Relaxed surfaces of Ag2GaAlTe4 (I-4)

Miller indices refer to the conventional cell with roughly a = 6.4 Å, c = 12.2 Å. A slab's termination, or an adsorbate's site, needn't be the most stable one. Unless it was free, the lattice is the bulk crystal's, which may come from another functional.

A (102) slab (10 Ag, 5 Al, 5 Ga and 20 Te atoms), relaxed in r2SCAN+rVV10 with the first 8 atoms held:
40
Lattice="6.3394 0 0 0 17.473 0 0 0 23.2946" pbc="T T F"
Ag 3.17 1.836 11.644
Te 1.584 4.113 11.562
Al 3.17 6.205 11.644
Te 1.709 8.387 11.641
Ga 3.17 10.573 11.644
Ag 3.17 14.941 11.644
Te 1.461 17.122 11.642
Te 1.586 12.67 11.732
Te 1.422 8.811 6.738
Te 1.704 12.969 7.031
Te 1.2 4.253 7.105
Te 1.475 17.133 7.346
Ag 2.629 2.127 7.927
Ag 2.492 6.546 7.916
Al 2.611 10.68 7.88
Ga 2.789 15.055 8.071
Ag 0.347 8.325 9.223
Ag 0.157 12.631 9.347
Ga 0.032 4.18 9.353
Te 4.87 1.957 9.457
Te 4.741 6.269 9.534
Te 4.64 10.537 9.455
Te 4.902 15.003 9.48
Al 6.301 17.276 9.482
Te 4.899 1.761 13.812
Te 4.663 6.208 13.814
Te 4.723 10.544 13.775
Te 4.863 14.8 13.825
Ga 6.293 16.954 13.8
Al 0.048 12.605 13.939
Ag 0.175 4.099 13.958
Ag 0.292 8.477 14.037
Al 2.752 1.734 15.169
Ag 2.613 14.659 15.344
Ga 2.666 6.1 15.43
Ag 2.462 10.254 15.373
Te 1.461 17.133 15.939
Te 1.186 12.54 16.2
Te 1.733 3.816 16.275
Te 1.43 7.976 16.499

A (121) slab (8 Ag, 4 Al, 4 Ga and 16 Te atoms), relaxed in r2SCAN+rVV10 with the first 12 atoms held:
32
Lattice="7.4988 0 0 0.5401 11.6755 0 0 0 25.1485" pbc="T T F"
Te 7.854 9.152 10.813
Ga 5.359 8.357 11.05
Te 6.343 1.79 11.449
Ag 3.749 0.861 11.74
Te 5.28 5.899 11.979
Ag 2.68 5.039 12.43
Te 4.099 9.952 12.719
Al 1.61 9.218 13.12
Te 2.495 2.516 13.573
Ga 7.499 1.721 13.809
Te 1.523 6.83 14.208
Ag 6.429 5.9 14.499
Te 6.2 0.018 6.807
Te 5.146 4.084 8.067
Al 4.921 10.954 8.264
Te 4.519 8.378 8.576
Ga 3.049 3.108 9.06
Te 2.358 0.659 9.269
Ag 7.486 11.606 9.408
Ag 2.134 7.541 9.532
Te 1.386 4.91 9.905
Al 6.372 4.16 10.332
Te 7.762 10.886 14.654
Te 6.065 3.239 15.344
Ag 4.995 10.16 15.384
Ga 3.464 6.443 15.938
Al 3.611 2.42 15.993
Ag 2.37 11.197 16.179
Te 5.538 7.666 16.514
Ag 0.397 4.621 16.672
Te 3.958 0.335 17.434
Te 2.896 4.477 17.533
